Relaxed crystal structures

Na5BrCl4 (I4/m), relaxed in PBE:
{"group": "I4/m", "cell": {"a": 9.118, "c": 5.777}, "sites": [["Br", "2a", 0, 0, 0], ["Cl", "8h", 0.1984, 0.3989, 0], ["Na", "2b", 0, 0, 0.5], ["Na", "8h", 0.3082, 0.1042, 0]]}

Na3WO4Cl (P4/nmm), relaxed in PBE:
{"group": "P4/nmm", "origin": 2, "cell": {"a": 7.602, "c": 5.409}, "sites": [["W", "2a", 0.75, 0.25, 0], ["O", "8i", 0.25, 0.5607, 0.1987], ["Na", "2c", 0.25, 0.25, 0.1383], ["Cl", "2c", 0.25, 0.25, 0.6536], ["Na", "4e", 0, 0, 0.5]]}

Na4VO4Cl (P4/nmm), relaxed in PBE:
{"group": "P4/nmm", "origin": 2, "cell": {"a": 7.77, "c": 5.538}, "sites": [["V", "2a", 0.75, 0.25, 0], ["O", "8i", 0.25, 0.573, 0.1923], ["Na", "2c", 0.25, 0.25, 0.1193], ["Cl", "2c", 0.25, 0.25, 0.6312], ["Na", "4e", 0, 0, 0.5], ["Na", "2b", 0.75, 0.25, 0.5]]}

Na4(BO3)Cl (P-6m2), relaxed in PBE:
{"group": "P-6m2", "cell": {"a": 6.814, "c": 3.566}, "sites": [["Na", "1a", 0, 0, 0], ["B", "1c", "1/3", "2/3", 0], ["Cl", "1e", "2/3", "1/3", 0], ["O", "3j", 0.2141, 0.7859, 0], ["Na", "3k", 0.4955, 0.5045, 0.5]]}

Na4(BO3)Cl (R3m), relaxed in PBE:
{"group": "R3m", "cell": {"a": 8.332, "c": 8.513}, "sites": [["B", "3a", 0, 0, 0], ["Na", "3a", 0, 0, 0.2886], ["Cl", "3a", 0, 0, 0.5865], ["O", "9b", 0.097, 0.903, 0.0095], ["Na", "9b", 0.8217, 0.1783, 0.0893]]}

Na4VO4Cl (I-4), relaxed in PBE:
{"group": "I-4", "cell": {"a": 8.15, "c": 5.179}, "sites": [["V", "2a", 0, 0, 0], ["Cl", "2d", 0, 0.5, 0.75], ["O", "8g", 0.0762, 0.1552, 0.1948], ["Na", "8g", 0.2364, 0.3727, 0.0404]]}

Na4TaO4Cl (C2/c), relaxed in PBE:
{"group": "C2/c", "cell": {"a": 5.808, "b": 20.63, "c": 5.485, "beta": 104.83}, "sites": [["Ta", "4e", 0, 0.0455, 0.25], ["Na", "4e", 0, 0.2076, 0.25], ["Na", "4e", 0, 0.4561, 0.25], ["Na", "4e", 0, 0.6161, 0.25], ["Na", "4e", 0, 0.8797, 0.25], ["Cl", "4e", 0, 0.7488, 0.25], ["O", "8f", 0.1997, 0.0317, 0.0011], ["O", "8f", 0.2081, 0.1074, 0.4446]]}

Na4TaO4Cl (C2/c), relaxed in PBE:
{"group": "C2/c", "cell": {"a": 5.971, "b": 19.644, "c": 5.599, "beta": 107.88}, "sites": [["Ta", "4e", 0, 0.0453, 0.25], ["Na", "4e", 0, 0.2037, 0.25], ["Na", "4e", 0, 0.4542, 0.25], ["Na", "4e", 0, 0.6247, 0.25], ["Na", "4e", 0, 0.8718, 0.25], ["Cl", "4c", 0.25, 0.25, 0], ["O", "8f", 0.1924, 0.0339, 0.0064], ["O", "8f", 0.2134, 0.1106, 0.4454]]}

Na4TaO4Cl (C2/m), relaxed in PBE:
{"group": "C2/m", "cell": {"a": 11.179, "b": 3.223, "c": 9.277, "beta": 114.24}, "sites": [["Ta", "2a", 0, 0, 0], ["Cl", "2c", 0, 0, 0.5], ["O", "4i", 0.081, 0.5, 0.9261], ["O", "4i", 0.1504, 0, 0.2029], ["Na", "4i", 0.2896, 0.5, 0.1773], ["Na", "4i", 0.0953, 0.5, 0.3379]]}

Na4TaO4Cl (P-1), relaxed in PBE:
{"group": "P-1", "cell": {"a": 6.546, "b": 9.332, "c": 5.518, "alpha": 69.64, "beta": 106.2, "gamma": 104.09}, "sites": [["Ta", "2i", 0.9583, 0.1034, 0.1754], ["O", "2i", 0.1333, 0.1223, 0.9206], ["O", "2i", 0.7979, 1.0017, 0.4867], ["O", "2i", 0.0644, 0.2982, 0.2293], ["O", "2i", 0.7005, 0.165, 0.9274], ["Na", "2i", 0.9038, 0.2616, 0.5745], ["Na", "2i", 0.7634, 0.4442, -0.0954], ["Na", "2i", 0.6405, 0.7534, 0.3919], ["Na", "2i", 0.5485, 0.9364, 0.7942], ["Cl", "2i", 0.6611, 0.4724, 0.3303]]}

Na4VO4Cl (P-1), relaxed in PBE:
{"group": "P-1", "cell": {"a": 6.33, "b": 9.099, "c": 6.072, "alpha": 72.09, "beta": 104.2, "gamma": 104.47}, "sites": [["V", "2i", 0.8383, 0.1361, 0.1819], ["O", "2i", 0.1317, 0.0494, 0.8026], ["O", "2i", 0.665, 0.1172, 0.3726], ["O", "2i", 0.0962, 0.248, 0.263], ["O", "2i", 0.7238, 0.2218, 0.8932], ["Na", "2i", 0.9491, 0.267, 0.6052], ["Na", "2i", 0.7305, 0.4896, 0.8656], ["Na", "2i", 0.5842, 0.7926, 0.4128], ["Na", "2i", 0.7161, 0.9395, 0.8097], ["Cl", "2i", 0.7006, 0.5063, 0.3173]]}

Na4NbO4Cl (P-1), relaxed in PBE:
{"group": "P-1", "cell": {"a": 6.53, "b": 9.372, "c": 5.541, "alpha": 69.23, "beta": 106.15, "gamma": 104.15}, "sites": [["Nb", "2i", 0.9632, 0.1084, 0.1755], ["O", "2i", 0.1341, 0.1255, 0.9256], ["O", "2i", 0.7967, 0.0004, 0.4874], ["O", "2i", 0.0626, 0.2999, 0.2318], ["O", "2i", 0.702, 0.1649, 0.9304], ["Na", "2i", 0.8969, 0.2558, 0.5754], ["Na", "2i", 0.761, 0.4432, 0.9043], ["Na", "2i", 0.6427, 0.7546, 0.3889], ["Na", "2i", 0.5487, 0.939, 0.7935], ["Cl", "2i", 0.6605, 0.4714, 0.3309]]}
